Relaxed surfaces of CdIn4Sb4Se (Cm)

Miller indices refer to the conventional cell with roughly a = 15.1 Å, b = 4.6 Å, c = 11.2 Å, beta = 119.5°. A slab's termination, or an adsorbate's site, needn't be the most stable one. Unless it was free, the lattice is the bulk crystal's, which may come from another functional.

A (510) slab (5 Cd, 20 In, 20 Sb and 5 Se atoms), relaxed in r2SCAN+rVV10 with the first 10 atoms held:
50
Lattice="11.1411 0 0 -3.7425 13.1886 0 0 0 23.6415" pbc="T T F"
In 3.774 2.787 11.74
Sb 2.852 0.131 11.772
Sb -0.801 5.371 11.833
In 7.506 5.372 11.833
In 0.098 8.028 11.8
Se 2.784 8.003 11.844
In 0.033 0.057 11.901
Sb 6.562 2.723 11.852
Cd 3.65 10.616 11.888
Sb 6.441 10.626 11.869
Sb 6.607 2.537 6.905
Sb -0.721 5.129 6.944
Sb 2.998 7.787 6.91
Sb 6.749 10.394 6.961
Se 2.786 0.132 7.406
In 0.357 7.607 7.695
In 7.716 4.954 7.781
In 4.039 10.232 7.772
Cd 4.056 2.474 7.929
In -3.496 12.837 7.906
In 7.403 1.518 9.416
In 0.085 4.119 9.452
Cd 3.623 6.765 9.462
Sb -0.903 9.334 9.501
In 7.395 9.305 9.536
In 0.058 11.975 9.456
Sb 10.25 1.477 9.64
Se 2.784 4.115 9.613
Sb 6.433 6.659 9.579
Sb 2.843 11.997 9.579
Sb 2.803 4.162 13.993
Sb 6.565 6.701 14.129
In 3.764 6.823 14.118
Sb -0.848 9.37 14.099
Se 2.761 11.987 14.081
Cd 7.383 1.407 14.201
Sb 10.183 1.447 14.153
In 7.457 9.372 14.175
In 0.051 12.05 14.163
In -0.015 4.103 14.277
In 4.04 2.397 15.759
In 4.001 10.348 15.752
Cd 7.747 4.925 15.909
In 0.243 7.547 15.922
In -3.329 12.952 15.868
Se 6.52 2.601 16.433
Sb 2.939 7.912 16.604
Sb 6.642 10.536 16.661
Sb -0.633 13.128 16.697
Sb -0.767 5.11 16.801

A (010) slab (5 Cd, 20 In, 20 Sb and 5 Se atoms), relaxed in r2SCAN+rVV10:
50
Lattice="11.1411 0 0 3.656 13.1084 0 0 0 23.5358" pbc="T T F"
Sb 2.759 0.05 6.824
Sb 10.251 2.727 6.836
Sb 2.893 8.042 6.87
Sb 10.34 10.623 6.863
Se 6.4 5.176 7.256
Cd 0.117 0.256 7.727
In 7.66 2.895 7.745
In 11.339 8.147 7.715
In 7.631 10.802 7.662
In 3.863 5.593 7.803
In 3.553 1.018 9.336
In 11.012 3.782 9.356
In 3.605 9.177 9.39
In 11.081 11.66 9.385
Sb 6.381 1.196 9.516
Sb 2.719 3.734 9.501
Cd 7.264 6.415 9.505
Sb 10.06 6.417 9.478
Sb 6.406 9.065 9.483
Se 13.769 11.688 9.532
Sb 10.137 2.548 11.768
In 7.341 2.585 11.768
In 3.641 5.15 11.768
Se 6.349 5.109 11.768
In 11.052 7.707 11.768
Sb 2.745 7.853 11.768
In 7.354 10.417 11.768
Sb 10.201 10.405 11.768
Sb 6.29 13.006 11.768
Cd 14.627 12.974 11.768
Sb 6.381 1.196 14.02
Sb 2.719 3.734 14.035
Cd 7.264 6.415 14.031
Se 13.769 11.688 14.004
Sb 10.06 6.417 14.058
Sb 6.406 9.065 14.053
In 3.605 9.177 14.146
In 3.553 1.018 14.2
In 11.012 3.782 14.179
In 11.081 11.66 14.151
In 3.863 5.593 15.733
Cd 0.117 0.256 15.809
In 7.66 2.895 15.791
In 11.339 8.147 15.821
In 7.631 10.802 15.874
Se 6.4 5.176 16.279
Sb 2.759 0.05 16.712
Sb 10.251 2.727 16.7
Sb 2.893 8.042 16.666
Sb 10.34 10.623 16.673

A (30-2) slab (5 Cd, 20 In, 20 Sb and 5 Se atoms), relaxed in r2SCAN+rVV10 with the first 10 atoms held:
50
Lattice="4.5779 0 0 0 32.0598 0 0 0 23.6127" pbc="T T F"
Sb 0 17.717 11.749
In 2.289 22.346 11.745
In 2.289 3.138 11.825
Cd 2.289 9.723 11.756
Se 0 11.252 11.773
In 2.289 16.105 11.825
Sb 0 23.979 11.767
In 2.289 28.832 11.827
Sb 0 30.465 11.822
Sb 0 4.759 11.867
Sb 0 17.895 6.823
Sb 0 5.071 6.875
Sb 0 11.407 6.987
Sb 0 24.06 7
Se 0 30.655 7.2
In 2.289 3.694 7.685
In 2.289 9.992 7.747
In 2.289 16.552 7.703
Cd 2.289 29.421 7.812
In 2.289 22.771 7.907
Cd 0 19.142 9.331
In 0 6.308 9.444
In 0 25.603 9.42
Sb 2.289 1.55 9.491
In 0 12.777 9.464
Sb 2.289 27.241 9.49
In 0 31.977 9.467
Sb 2.289 7.943 9.596
Sb 2.289 14.413 9.562
Se 2.289 20.764 9.579
Se 2.289 1.51 13.954
Sb 2.289 8.009 14.025
Sb 2.289 14.327 13.998
In 0 12.701 14.086
Sb 2.289 20.798 14.088
In 0 25.615 14.119
In 0 6.381 14.219
In 0 19.148 14.186
Sb 2.289 27.254 14.176
Cd 0 31.959 14.197
In 2.289 3.503 15.648
Cd 2.289 23.01 15.729
In 2.289 10.038 15.891
In 2.289 16.41 15.87
In 2.289 29.463 15.95
Se 0 24.234 16.35
Sb 0 4.776 16.593
Sb 0 11.464 16.633
Sb 0 17.78 16.697
Sb 0 30.838 16.767

A (11-4) slab (5 Cd, 20 In, 20 Sb and 5 Se atoms), relaxed in r2SCAN+rVV10 with the first 10 atoms held:
50
Lattice="7.8869 0 0 2.7143 18.6294 0 0 0 23.6458" pbc="T T F"
Cd 7.952 11.082 11.74
Se 7.924 8.33 11.801
Sb 5.346 12.068 11.841
Sb 2.701 15.751 11.751
In 2.776 18.55 11.795
Sb 5.31 0.924 11.905
In 5.279 3.729 11.897
Sb 2.605 4.66 11.867
In 2.586 7.471 11.877
In 5.35 14.88 11.865
Sb 5.045 0.706 6.893
Sb 2.483 4.486 6.946
Sb 5.101 12.049 7.013
Sb 7.792 8.295 7.087
Se 2.663 15.663 7.187
In 4.934 3.352 7.741
Cd 10.17 18.273 7.732
In 2.352 7.119 7.821
In 7.532 10.946 7.922
In 4.945 14.7 7.9
Cd 9.321 14.839 9.407
In 4.033 0.094 9.464
Sb 1.337 0.858 9.494
In 1.41 3.66 9.459
In 3.981 11.277 9.511
Se 9.275 12.085 9.537
Sb 6.635 4.645 9.608
In 6.66 7.467 9.551
Sb 3.993 8.45 9.628
Sb 6.745 15.887 9.612
Se 6.645 4.66 14.036
Sb 9.294 12.03 13.999
Sb 1.327 0.979 14.116
Sb 4.062 8.325 14.094
Cd 6.737 7.428 14.19
In 4.064 11.149 14.232
In 9.372 14.844 14.152
Sb 6.694 15.79 14.186
In 6.666 18.595 14.18
In 1.327 3.812 14.268
Cd 4.861 3.526 15.684
In 10.252 18.227 15.825
In 2.291 7.159 15.907
In 7.592 10.828 15.856
In 4.921 14.568 15.971
Se 5.298 0.908 16.273
Sb 2.485 4.477 16.731
Sb 7.73 8.172 16.713
Sb 5.149 11.899 16.756
Sb 2.427 15.616 16.754
